Relaxed structures from a DFT study of an O vacancy holding one H in amorphous In-Ga-Zn oxide (In:Ga:Zn = 2:3:1)

They can include metastable forms and reference structures, such as a clean host or a free molecule. Learned potentials proposed many of the starting structures, and made any amorphous part.

A periodic cell (Ga36HIn24O101Zn12, charge +1), relaxed in r2SCAN:
174
Lattice="12.983 0 0 0 12.983 0 0 0 12.983" pbc="T T T"
O 0.147 4.263 0.075
Ga 8.944 4.411 0.095
In 2.057 9.756 0.24
Ga 4.857 12.109 0.167
Ga 9.947 8.964 0.54
O 5.361 9.971 0.532
O 6.645 12.286 0.524
In 7.614 1.071 0.798
Ga 6.215 6.234 0.829
Ga 4.948 3.27 0.924
O 0.3 12.554 0.867
Ga 11.958 5.386 0.973
Zn 7.243 10.529 0.988
Zn 1.812 3.513 1.083
O 12.632 7.132 1.126
O 4.275 0.403 1.429
O 11.706 2.249 1.386
O 8.776 3.059 1.361
O 11.296 9.807 1.51
In 2.239 12.89 1.608
O 5.801 4.741 1.784
O 3.103 8.837 1.803
O 9.348 0.226 1.934
O 9.216 8.038 1.942
In 2.107 6.877 1.968
O 6.318 7.616 1.981
Ga 4.911 8.809 1.989
O 0.745 9.989 1.994
Ga 10.121 1.928 2.111
Zn 12.193 11.462 2.086
O 1.673 1.832 2.181
O 1.556 4.905 2.399
Ga 12.338 8.503 2.399
O 4.239 2.87 2.569
O 6.816 1.674 2.726
Ga 12.853 1.681 2.669
O 11.57 5.124 2.753
Ga 5.088 1.109 2.95
O 7.798 10.625 2.9
O 12.291 0.06 3.346
O 3.721 6.587 3.265
Ga 9.079 11.992 3.287
In 7.779 3.422 3.394
O 0.822 7.795 3.439
Ga 9.378 9.117 3.422
O 2.495 11.791 3.434
O 8.413 5.398 3.478
Ga 0.177 4.634 3.575
In 4.624 4.74 3.621
Zn 7.187 6.912 3.587
Ga 1.665 10.093 3.578
O 5.212 9.308 3.749
O 9.714 2.456 3.831
O 5.381 12.22 3.837
O 11.114 8.185 3.925
O 10.24 10.704 3.899
In 10.231 6.237 3.968
O 0.194 2.897 4.057
Ga 6.341 10.704 4.064
Zn 2.257 2.351 4.187
O 3.992 1.191 4.519
O 8.334 8.138 4.66
Ga 3.737 12.321 4.708
O 6.219 3.794 4.843
O 0.265 10.71 4.751
O 8.496 12.901 4.777
In 4.156 7.839 4.939
O 5.783 6.376 4.954
O 2.473 9.172 4.969
O 3.391 3.806 5.139
O 0.51 5.572 5.137
Ga 9.693 1.269 5.227
Ga 1.065 7.414 5.227
Zn 11.54 9.837 5.275
In 12.981 12.785 5.321
O 1.495 1.19 5.664
O 10.826 5.264 5.707
O 6.922 10.619 5.815
O 11.087 0.41 6.043
In 5.116 2.293 6.011
O 2.604 6.82 6.155
O 0.026 8.504 6.338
Ga 7.493 12.306 6.277
O 8.912 2.483 6.364
Ga 2.788 5.001 6.396
Ga 6.276 5.173 6.383
In 7.126 8.416 6.357
O 3.406 11.664 6.385
O 6.439 0.789 6.616
Ga 12.628 4.79 6.585
In 1.569 10.183 6.63
Ga 10.02 3.912 6.662
O 5.046 8.529 6.772
O 10.603 10.565 6.901
O 11.731 3.251 7.069
Ga 1.767 2.124 7.225
O 7.309 6.481 7.242
O 0.418 11.774 7.198
O 1.483 4.002 7.268
O 6.25 3.495 7.448
O 4.392 5.373 7.382
O 3.607 1.679 7.46
Ga 10.542 12.334 7.5
O 8.706 12.671 7.638
Zn 4.563 10.185 7.825
O 12.796 6.099 7.9
Ga 12.239 7.846 7.905
Ga 3.705 12.854 7.863
In 7.816 1.72 8.031
O 10.412 7.883 7.955
O 9.278 4.652 8.093
O 7.994 9.169 8.136
O 2.752 9.305 8.132
Zn 9.068 6.517 8.187
Ga 9.793 9.595 8.222
In 4.044 7.369 8.359
O 5.211 11.925 8.417
O 0.8 1.465 8.627
In 11.754 2.125 8.828
Ga 0.57 12.574 8.849
O 11.568 0.001 8.869
In 5.051 4.152 9.056
O 2.496 12.295 9.126
O 12.783 9.078 9.157
O 9.613 2.095 9.302
O 5.208 9.044 9.434
In 0.644 5.379 9.643
O 2.318 6.987 9.722
Ga 7.028 9.398 9.654
O 6.832 1.126 9.778
Zn 8.887 4.111 9.837
O 10.068 10.455 9.811
O 4.939 6.118 9.955
In 1.734 8.989 9.958
Ga 6.058 12.467 9.971
O 12.395 3.729 10.051
O 6.879 4.168 10.202
O 4.34 2.643 10.312
O 9.089 6.23 10.272
O 7.243 11.096 10.353
O 0.421 11.694 10.534
O 2.259 4.473 10.56
In 6.973 6.204 10.84
O 12.311 6.482 10.866
In 11.849 10.029 10.866
Zn 3.035 11.7 10.866
Zn 6.213 2.437 11.042
Ga 9.75 1.725 11.122
O 7.1 8.284 11.13
Ga 2.825 2.877 11.287
Ga 10.527 6.641 11.347
O 3.212 9.65 11.333
O 4.795 12.412 11.308
O 11.596 1.598 11.442
In 9.049 11.488 11.372
In 3.339 6.014 11.489
O 9.257 3.409 11.603
Ga 12.745 3.084 11.723
In 5.118 8.858 11.677
O 1.312 1.931 11.838
O 0.582 9.243 11.827
O 10.69 8.393 11.934
H 11.101 11.517 11.941
In 12.92 0.097 11.965
O 8.815 0.472 12.006
Zn 0.265 7.364 12.273
O 5.016 6.875 12.529
O 7.593 5.621 12.788
O 2.119 7.008 12.839
O 6.184 2.379 12.918
O 3.431 3.75 12.898
O 10.415 5.565 12.949
O 8.78 10.242 12.958
O 2.905 11.678 12.98

A periodic cell (Ga36HIn24O101Zn12, charge +1), relaxed in HSE06:
174
Lattice="12.983 0 0 0 12.983 0 0 0 12.983" pbc="T T T"
O 2.934 11.676 0.01
O 0.119 4.234 0.088
Ga 8.933 4.409 0.097
In 2.066 9.777 0.241
Ga 4.866 12.127 0.167
Ga 9.965 9.003 0.541
O 5.385 9.955 0.522
O 6.644 12.29 0.524
In 7.612 1.065 0.795
Ga 6.19 6.218 0.826
O 0.343 12.538 0.828
Ga 4.942 3.24 0.932
Ga 11.946 5.378 0.971
Zn 7.257 10.534 0.979
Zn 1.807 3.518 1.084
O 12.595 7.125 1.123
O 4.281 0.401 1.443
O 11.692 2.218 1.419
O 8.774 3.06 1.365
O 11.322 9.805 1.532
In 2.254 12.893 1.611
O 3.128 8.793 1.73
O 5.776 4.728 1.774
O 9.183 8.09 1.911
O 9.33 0.226 1.955
In 2.123 6.873 1.964
O 6.3 7.583 1.988
Ga 4.922 8.801 1.973
O 0.779 9.985 1.997
Ga 10.103 1.921 2.128
Zn 12.236 11.463 2.055
O 1.673 1.823 2.171
O 1.545 4.916 2.39
Ga 12.332 8.48 2.405
O 4.243 2.863 2.585
O 6.813 1.679 2.711
Ga 12.863 1.676 2.679
O 11.571 5.105 2.75
O 7.763 10.643 2.9
Ga 5.097 1.104 2.963
O 12.342 0.041 3.338
O 3.717 6.571 3.265
Ga 9.056 11.977 3.294
In 7.774 3.422 3.386
O 0.817 7.782 3.424
Ga 9.358 9.091 3.425
O 2.487 11.814 3.447
O 8.424 5.394 3.484
Ga 0.182 4.631 3.571
In 4.63 4.734 3.622
Zn 7.182 6.9 3.597
Ga 1.647 10.128 3.596
O 5.193 9.303 3.734
O 9.687 2.452 3.842
O 11.084 8.142 3.913
O 10.196 10.675 3.913
O 5.367 12.217 3.854
O 0.216 2.899 4.05
In 10.25 6.184 3.983
Ga 6.317 10.697 4.066
Zn 2.279 2.354 4.181
O 4.017 1.198 4.539
O 8.28 8.164 4.66
Ga 3.73 12.337 4.723
O 6.235 3.784 4.828
O 0.245 10.707 4.758
O 8.493 12.899 4.782
O 5.756 6.353 4.947
In 4.141 7.834 4.925
O 2.466 9.188 4.958
O 3.415 3.817 5.148
O 0.458 5.579 5.13
Ga 9.682 1.266 5.234
Ga 1.043 7.401 5.209
Zn 11.515 9.845 5.267
In 0.008 12.782 5.318
O 1.499 1.182 5.649
O 10.813 5.251 5.73
O 6.896 10.632 5.819
O 11.086 0.386 6.008
In 5.133 2.302 6.023
O 2.588 6.813 6.098
O 0.028 8.492 6.338
Ga 7.484 12.312 6.27
O 8.938 2.464 6.406
Ga 2.8 5.011 6.397
Ga 6.278 5.186 6.369
In 7.116 8.434 6.368
O 3.409 11.664 6.392
O 6.465 0.813 6.633
Ga 12.64 4.783 6.599
In 1.561 10.161 6.628
Ga 10.024 3.907 6.697
O 5.039 8.521 6.758
O 10.609 10.558 6.915
O 11.734 3.254 7.088
Ga 1.774 2.122 7.204
O 1.485 3.996 7.227
O 7.319 6.495 7.211
O 0.443 11.767 7.187
O 3.606 1.67 7.444
O 6.216 3.548 7.426
O 4.357 5.419 7.414
Ga 10.552 12.331 7.479
O 8.716 12.654 7.623
Zn 4.553 10.194 7.803
O 12.809 6.093 7.917
Ga 12.246 7.84 7.907
Ga 3.697 12.856 7.868
O 10.422 7.885 7.967
In 7.86 1.671 8.054
O 9.282 4.659 8.115
O 7.999 9.168 8.141
O 2.743 9.304 8.131
Zn 9.065 6.522 8.192
Ga 9.798 9.592 8.233
In 4.058 7.391 8.375
O 5.203 11.934 8.425
O 0.803 1.461 8.599
O 11.579 0.014 8.832
In 11.769 2.123 8.83
Ga 0.577 12.575 8.834
In 5.066 4.197 9.051
O 2.497 12.304 9.137
O 12.794 9.057 9.172
O 9.63 2.088 9.318
O 5.206 9.061 9.426
Ga 7.02 9.412 9.65
In 0.621 5.392 9.676
O 2.331 7.003 9.726
O 6.833 1.134 9.777
O 10.082 10.455 9.815
Zn 8.882 4.119 9.854
O 4.95 6.142 9.964
In 1.741 8.99 9.96
Ga 6.065 12.473 9.967
O 12.406 3.718 10.05
O 6.876 4.192 10.203
O 4.333 2.704 10.292
O 9.081 6.247 10.29
O 7.26 11.109 10.334
O 0.401 11.706 10.516
O 2.233 4.502 10.595
In 6.976 6.215 10.856
O 12.299 6.475 10.894
In 11.862 10.032 10.865
Zn 3.071 11.695 10.86
Zn 6.194 2.458 11.033
Ga 9.765 1.728 11.137
O 7.078 8.292 11.117
Ga 2.826 2.9 11.283
O 3.219 9.65 11.329
O 4.813 12.425 11.309
Ga 10.517 6.655 11.369
In 9.06 11.493 11.357
O 11.606 1.592 11.455
In 3.332 6.043 11.473
O 9.255 3.404 11.612
Ga 12.755 3.075 11.719
In 5.116 8.855 11.682
O 1.317 1.929 11.801
O 0.602 9.253 11.827
In 12.942 0.103 11.947
O 10.699 8.407 11.941
H 11.122 11.499 11.943
O 8.833 0.465 12.005
Zn 0.261 7.382 12.289
O 5.007 6.877 12.523
O 7.574 5.609 12.791
O 2.098 6.953 12.844
O 6.179 2.363 12.914
O 3.427 3.702 12.909
O 10.399 5.562 12.955
O 8.804 10.278 12.952

A periodic cell (Ga36HIn24O101Zn12, net moment 1 μB), relaxed in r2SCAN:
174
Lattice="12.983 0 0 0 12.983 0 0 0 12.983" pbc="T T T"
O 6.156 2.383 0.029
O 8.878 10.33 0.031
O 3.164 11.753 0.097
O 12.938 4.079 0.167
Ga 8.899 4.465 0.156
Ga 5.01 12.271 0.238
In 1.934 10.041 0.273
Ga 9.977 8.925 0.484
O 5.471 10.069 0.533
O 0.692 12.004 0.603
O 6.807 12.472 0.568
Ga 10.564 0.003 0.843
O 11.881 1.324 0.799
Ga 6.16 6.269 0.801
Ga 11.899 5.427 0.939
In 7.708 1.318 1.038
Ga 4.887 3.248 1.008
Zn 1.74 3.548 1.047
Zn 7.309 10.643 0.992
O 12.675 7.115 1.08
O 11.377 9.679 1.443
O 4.358 0.514 1.533
O 8.687 3.212 1.454
O 3.09 8.742 1.483
In 2.322 12.928 1.679
O 5.668 4.799 1.756
In 2.089 6.811 1.939
O 6.263 7.666 1.942
O 9.193 8.058 1.892
Ga 4.851 8.854 1.892
Zn 12.284 11.341 1.939
O 0.764 9.895 2.148
O 9.31 0.258 2.158
O 1.6 1.845 2.17
Ga 12.697 1.582 2.448
Ga 12.373 8.415 2.425
O 1.502 4.808 2.49
O 4.205 2.896 2.701
O 11.5 5.243 2.72
O 6.849 1.76 2.926
O 7.777 10.609 2.922
Ga 5.159 1.137 3.078
O 12.651 12.868 3.156
O 3.691 6.619 3.256
In 7.864 3.554 3.403
O 8.336 5.561 3.383
Ga 9.372 9.106 3.378
Ga 9.038 11.947 3.415
Ga 0.022 4.509 3.544
O 0.813 7.648 3.453
O 2.544 11.853 3.521
Zn 7.109 7.026 3.556
O 12.505 2.797 3.748
In 4.643 4.811 3.672
O 5.088 9.361 3.669
Ga 1.636 10.213 3.701
O 11.109 8.188 3.911
O 10.236 10.669 3.883
O 5.431 12.242 3.887
In 10.154 6.276 3.959
Ga 6.301 10.662 4.044
Zn 2.452 2.386 4.053
O 4.054 1.191 4.629
O 9.506 3.017 4.599
O 8.306 8.196 4.643
Ga 3.816 12.316 4.798
O 8.415 12.941 4.814
O 6.238 3.889 4.883
In 4.09 7.881 4.926
O 0.255 10.752 4.852
O 5.761 6.48 4.97
O 2.484 9.257 5.001
O 0.371 5.436 5.136
Ga 9.667 1.287 5.205
O 3.408 3.847 5.187
Ga 0.963 7.277 5.222
Zn 11.53 9.838 5.232
In 0.102 12.891 5.238
O 1.401 1.532 5.542
O 11.058 0.171 5.694
O 10.587 5.467 5.824
O 6.852 10.614 5.805
In 5.154 2.336 6.092
O 2.538 6.807 6.09
O 0.002 8.473 6.309
Ga 7.442 12.287 6.308
Ga 9.874 3.739 6.413
Ga 6.271 5.223 6.389
In 7.104 8.421 6.352
Ga 2.808 5.026 6.462
O 3.48 11.687 6.473
Ga 12.288 4.991 6.563
O 6.47 0.809 6.735
In 1.494 10.156 6.679
O 5.024 8.573 6.764
O 9.367 1.966 6.877
O 10.667 10.508 6.884
O 11.695 3.331 6.961
Ga 1.761 2.237 7.225
O 7.328 6.513 7.242
O 0.613 11.941 7.154
Ga 10.52 12.326 7.312
O 4.424 5.477 7.396
O 3.578 1.685 7.469
O 6.228 3.551 7.462
O 1.64 4.096 7.52
O 8.675 12.409 7.689
Zn 4.554 10.254 7.776
O 9.135 4.482 7.913
O 12.778 6.178 7.872
Ga 12.219 7.918 7.925
Zn 9.181 6.367 8.004
O 10.393 7.884 7.999
Ga 3.669 12.895 7.963
O 7.96 9.243 8.106
O 2.758 9.343 8.14
In 7.915 1.512 8.205
Ga 9.763 9.614 8.195
In 4.113 7.43 8.389
O 5.2 11.977 8.513
O 11.537 0.057 8.632
O 0.753 1.537 8.581
In 11.671 2.179 8.726
Ga 0.523 12.659 8.851
In 5.076 4.193 9.073
O 12.844 9.167 9.116
O 2.479 12.389 9.264
O 5.203 9.111 9.447
O 9.622 2.092 9.475
In 0.781 5.338 9.483
Ga 7.03 9.416 9.645
O 2.378 7.019 9.712
Zn 8.89 4.05 9.771
O 10.085 10.445 9.787
O 12.41 3.813 9.944
O 7.021 1.069 10.013
O 5.016 6.154 9.965
In 1.784 9.028 9.976
Ga 6.087 12.486 10.04
O 6.907 4.173 10.213
O 9.169 6.13 10.167
O 4.438 2.637 10.321
O 7.249 11.093 10.428
O 2.352 4.46 10.529
O 0.267 11.812 10.527
In 7.078 6.227 10.791
O 12.395 6.474 10.783
In 11.886 10.056 10.851
Zn 3.165 11.767 10.938
Zn 6.282 2.498 11.133
O 7.12 8.304 11.112
O 11.733 1.621 11.173
Ga 10.6 6.612 11.245
Ga 9.888 1.802 11.262
Ga 2.916 2.876 11.282
In 9.094 11.455 11.33
O 3.214 9.756 11.353
O 4.872 12.568 11.381
In 3.392 6.035 11.454
Ga 12.798 3.139 11.585
O 9.178 3.407 11.677
In 5.127 8.938 11.707
O 1.365 1.988 11.805
O 10.663 8.375 11.844
O 0.618 9.222 11.825
H 11.07 11.41 11.98
In 0.071 0.233 12.057
Zn 0.344 7.319 12.224
O 9.312 0.415 12.345
O 4.962 6.979 12.537
O 7.56 5.69 12.771
O 2.023 6.575 12.847
O 3.402 3.657 12.944
O 10.392 5.605 12.881

A periodic cell (Ga36HIn24O101Zn12, net moment 1 μB), relaxed in HSE06:
174
Lattice="12.983 0 0 0 12.983 0 0 0 12.983" pbc="T T T"
O 6.149 2.379 0.026
O 8.889 10.349 0.019
O 3.19 11.735 0.121
O 12.927 4.069 0.167
Ga 8.879 4.455 0.151
Ga 5.014 12.293 0.236
In 1.961 10.033 0.275
Ga 9.986 8.952 0.488
O 5.491 10.042 0.523
O 0.724 12.021 0.591
O 6.803 12.483 0.564
Ga 10.551 0.002 0.825
O 11.884 1.3 0.804
Ga 6.132 6.255 0.797
Ga 11.887 5.413 0.934
Ga 4.874 3.229 1.013
Zn 7.316 10.655 0.984
In 7.687 1.324 1.054
Zn 1.73 3.54 1.06
O 12.643 7.103 1.079
O 4.362 0.523 1.537
O 8.659 3.216 1.461
O 3.108 8.729 1.47
O 11.384 9.679 1.465
O 5.629 4.793 1.743
In 2.339 12.924 1.678
In 2.097 6.81 1.945
O 9.165 8.096 1.872
Ga 4.865 8.847 1.887
Zn 12.322 11.34 1.922
O 6.245 7.631 1.95
O 9.293 0.24 2.133
O 0.792 9.89 2.135
O 1.601 1.824 2.17
Ga 12.705 1.558 2.449
Ga 12.366 8.402 2.421
O 1.484 4.815 2.485
O 4.204 2.888 2.711
O 11.493 5.223 2.713
O 6.846 1.763 2.931
O 7.756 10.634 2.918
Ga 5.162 1.137 3.087
O 12.646 12.856 3.168
O 3.679 6.604 3.259
In 7.875 3.548 3.423
O 8.353 5.556 3.42
O 0.809 7.658 3.444
Ga 9.358 9.086 3.383
Ga 9.033 11.94 3.404
Ga 0.013 4.494 3.535
O 2.536 11.872 3.527
Zn 7.109 7.014 3.567
O 12.501 2.786 3.729
In 4.641 4.805 3.671
O 5.095 9.349 3.664
Ga 1.636 10.224 3.696
O 11.086 8.155 3.902
O 10.203 10.648 3.897
O 5.416 12.235 3.885
In 10.178 6.234 3.976
Ga 6.292 10.66 4.043
Zn 2.478 2.379 4.062
O 4.084 1.194 4.65
O 9.501 3.012 4.625
O 8.252 8.232 4.64
O 0.252 10.743 4.847
Ga 3.812 12.325 4.802
O 8.442 12.947 4.807
O 6.245 3.884 4.864
In 4.077 7.877 4.916
O 5.726 6.458 4.956
O 2.503 9.287 4.992
O 0.329 5.436 5.123
Ga 9.687 1.286 5.221
O 3.421 3.862 5.195
Ga 0.936 7.256 5.206
Zn 11.52 9.841 5.222
In 0.114 12.88 5.236
O 1.409 1.514 5.533
O 11.078 0.169 5.697
O 10.591 5.456 5.843
O 6.84 10.64 5.805
O 2.518 6.803 6.041
In 5.179 2.341 6.103
O 0.006 8.461 6.308
Ga 7.453 12.304 6.287
Ga 9.873 3.735 6.438
Ga 6.256 5.248 6.369
In 7.096 8.45 6.361
Ga 2.812 5.039 6.464
O 3.491 11.699 6.476
Ga 12.295 4.981 6.579
In 1.492 10.137 6.664
O 6.517 0.836 6.752
O 5.021 8.574 6.753
O 9.378 1.96 6.889
O 10.683 10.494 6.898
O 11.689 3.332 6.984
O 0.621 11.917 7.148
Ga 1.774 2.238 7.208
O 7.33 6.535 7.201
Ga 10.553 12.309 7.304
O 6.165 3.629 7.431
O 4.381 5.535 7.426
O 3.585 1.681 7.457
O 1.633 4.092 7.49
O 8.701 12.386 7.665
Zn 4.542 10.265 7.756
O 9.126 4.486 7.921
O 12.786 6.175 7.882
Ga 12.223 7.916 7.925
Zn 9.165 6.371 8.002
O 10.4 7.883 8.007
Ga 3.668 12.9 7.965
O 7.968 9.245 8.111
O 2.747 9.344 8.136
In 7.99 1.421 8.239
Ga 9.771 9.608 8.206
In 4.119 7.456 8.404
O 5.195 11.988 8.52
O 11.552 0.062 8.62
O 0.762 1.527 8.551
In 11.695 2.173 8.729
Ga 0.537 12.655 8.84
In 5.08 4.242 9.071
O 12.848 9.143 9.135
O 2.483 12.392 9.263
O 5.202 9.127 9.44
O 9.648 2.091 9.483
In 0.756 5.353 9.511
Ga 7.022 9.429 9.639
O 2.382 7.04 9.723
Zn 8.879 4.051 9.775
O 10.104 10.445 9.79
O 12.428 3.798 9.945
O 7.013 1.073 10.006
O 5.017 6.178 9.979
In 1.788 9.036 9.975
Ga 6.086 12.489 10.042
O 6.899 4.197 10.208
O 9.159 6.138 10.184
O 4.426 2.703 10.313
O 7.266 11.107 10.407
O 0.264 11.825 10.52
O 2.318 4.494 10.567
In 7.077 6.235 10.805
O 12.383 6.459 10.812
In 11.903 10.059 10.856
Zn 3.183 11.759 10.93
Zn 6.269 2.517 11.122
O 7.101 8.308 11.095
O 11.742 1.623 11.19
Ga 9.903 1.803 11.267
Ga 2.908 2.904 11.283
Ga 10.588 6.617 11.263
O 3.225 9.756 11.343
In 9.107 11.443 11.318
In 3.373 6.071 11.448
O 4.875 12.576 11.381
Ga 12.812 3.132 11.586
O 9.153 3.385 11.684
In 5.129 8.933 11.709
O 1.369 1.983 11.78
O 0.64 9.231 11.826
O 10.671 8.377 11.857
H 11.1 11.379 12
In 0.079 0.232 12.052
Zn 0.338 7.334 12.24
O 9.333 0.39 12.309
O 4.952 6.984 12.53
O 7.537 5.678 12.773
O 10.377 5.584 12.881
O 2.022 6.586 12.862
O 3.387 3.622 12.96

A periodic cell (Ga36HIn24O101Zn12, charge -1), relaxed in r2SCAN:
174
Lattice="12.983 0 0 0 12.983 0 0 0 12.983" pbc="T T T"
O 10.375 5.524 0.034
O 0.103 4.251 0.075
Ga 8.936 4.333 0.065
O 2.931 11.624 0.082
Ga 4.752 12.235 0.128
In 2.097 9.699 0.207
O 5.44 9.888 0.517
Ga 9.876 9.069 0.56
O 6.496 12.331 0.591
O 0.173 12.573 0.748
Ga 6.271 6.25 0.822
In 7.539 1.097 0.878
Ga 4.973 3.408 0.898
Zn 7.253 10.606 0.912
Zn 1.815 3.491 0.994
Ga 11.939 5.344 1.002
O 12.608 7.102 1.126
O 4.145 0.597 1.306
In 2.095 0.008 1.426
O 11.673 2.319 1.431
O 8.753 3.083 1.413
O 11.251 9.822 1.578
O 5.918 4.767 1.845
O 3.116 8.826 1.819
O 9.082 8.146 1.912
O 9.331 0.224 2
In 2.104 6.861 1.978
O 6.301 7.571 2.035
Ga 4.936 8.807 1.97
O 0.728 9.934 1.956
Ga 10.089 1.917 2.121
Zn 12.223 11.478 2.053
O 1.63 1.868 2.233
O 1.574 4.872 2.381
Ga 12.325 8.483 2.384
O 4.188 2.982 2.506
Ga 12.814 1.734 2.714
Ga 4.995 1.197 2.844
O 6.749 1.724 2.759
O 11.593 5.128 2.799
O 7.781 10.669 2.862
O 12.285 0.081 3.342
O 3.698 6.591 3.296
O 2.414 11.859 3.318
Ga 9.079 11.973 3.324
In 7.776 3.468 3.384
O 0.782 7.73 3.433
Ga 9.36 9.104 3.442
Ga 1.662 10.141 3.518
Ga 0.218 4.65 3.591
In 4.636 4.777 3.623
O 8.454 5.422 3.563
Zn 7.21 6.915 3.612
O 5.312 12.233 3.644
O 5.216 9.325 3.736
O 9.695 2.462 3.847
O 11.082 8.152 3.909
O 10.191 10.673 3.995
Ga 6.309 10.766 4.001
O 0.162 2.925 4.122
In 10.285 6.191 4.069
Zn 2.25 2.38 4.176
O 4.001 1.236 4.461
Ga 3.699 12.357 4.549
O 8.322 8.149 4.691
O 0.254 10.711 4.71
O 6.232 3.831 4.836
O 8.483 12.904 4.796
In 4.151 7.874 4.931
O 2.447 9.183 4.908
O 5.784 6.405 4.979
O 3.4 3.834 5.122
Ga 9.692 1.259 5.228
O 0.526 5.574 5.17
Ga 1.066 7.424 5.224
Zn 11.556 9.834 5.291
In 0.019 12.786 5.303
O 1.523 1.19 5.647
O 10.883 5.198 5.779
O 6.883 10.658 5.754
O 11.1 0.396 6.027
In 5.171 2.316 5.96
O 2.608 6.846 6.154
O 3.456 11.675 6.221
In 7.066 8.44 6.337
Ga 7.498 12.294 6.302
O 8.947 2.455 6.398
Ga 2.803 5.024 6.387
Ga 6.271 5.202 6.413
O 0.033 8.5 6.351
O 6.467 0.806 6.619
Ga 12.686 4.748 6.633
In 1.634 10.214 6.59
Ga 10.073 3.855 6.755
O 5.002 8.544 6.776
O 10.658 10.559 6.949
Ga 1.83 2.117 7.206
O 11.775 3.238 7.209
O 1.516 3.986 7.235
O 0.469 11.778 7.165
O 7.288 6.518 7.27
O 3.682 1.7 7.386
O 6.25 3.521 7.436
O 4.386 5.389 7.396
Ga 10.598 12.337 7.509
O 8.746 12.648 7.639
Ga 3.837 12.853 7.671
O 10.404 7.83 7.82
Ga 12.243 7.806 7.911
Zn 4.561 10.169 7.925
O 12.822 6.058 7.968
In 7.862 1.693 8.063
O 9.193 4.626 8.085
O 7.953 9.236 8.053
O 2.738 9.316 8.133
Zn 9.065 6.492 8.171
Ga 9.783 9.534 8.176
O 5.323 11.91 8.302
In 4.028 7.37 8.394
O 0.911 1.477 8.637
Ga 0.75 12.583 8.827
O 11.716 12.925 8.839
O 2.66 12.246 8.892
In 11.85 2.063 8.956
In 5.06 4.145 9.066
O 12.706 9.029 9.202
O 9.664 2.117 9.299
O 5.266 9.008 9.426
In 0.625 5.326 9.748
Ga 7.117 9.391 9.661
O 6.841 1.078 9.785
O 2.328 7.043 9.77
Zn 8.947 4.06 9.863
O 9.796 10.059 9.903
O 4.976 6.11 9.957
In 1.698 9.052 9.971
Ga 5.953 12.462 9.955
O 12.517 3.601 10.216
O 6.918 4.136 10.195
H 9.812 12.833 10.225
O 4.394 2.632 10.328
O 9.119 6.186 10.268
O 2.396 4.509 10.419
O 7.07 11.066 10.456
O 0.879 11.865 10.567
In 6.996 6.183 10.814
Zn 2.846 11.857 10.846
O 12.274 6.465 10.897
In 11.642 9.812 10.936
Ga 9.757 1.575 11.122
Zn 6.268 2.414 11.054
O 7.152 8.255 11.114
In 8.954 11.646 11.229
Ga 2.914 2.985 11.316
O 3.236 9.645 11.325
O 4.652 12.509 11.258
Ga 10.497 6.561 11.425
O 11.649 1.402 11.458
In 3.386 6.032 11.516
O 9.371 3.34 11.604
In 5.159 8.882 11.647
O 0.577 9.202 11.826
Ga 12.797 2.838 11.891
In 12.264 12.347 11.877
O 10.634 8.283 12.066
O 8.682 0.607 12.22
O 1.556 2.132 12.183
Zn 0.279 7.33 12.289
O 5.068 6.898 12.535
O 3.543 4.039 12.847
O 7.602 5.573 12.758
O 6.175 2.453 12.93
O 2.131 7.004 12.861
O 8.85 10.44 12.903
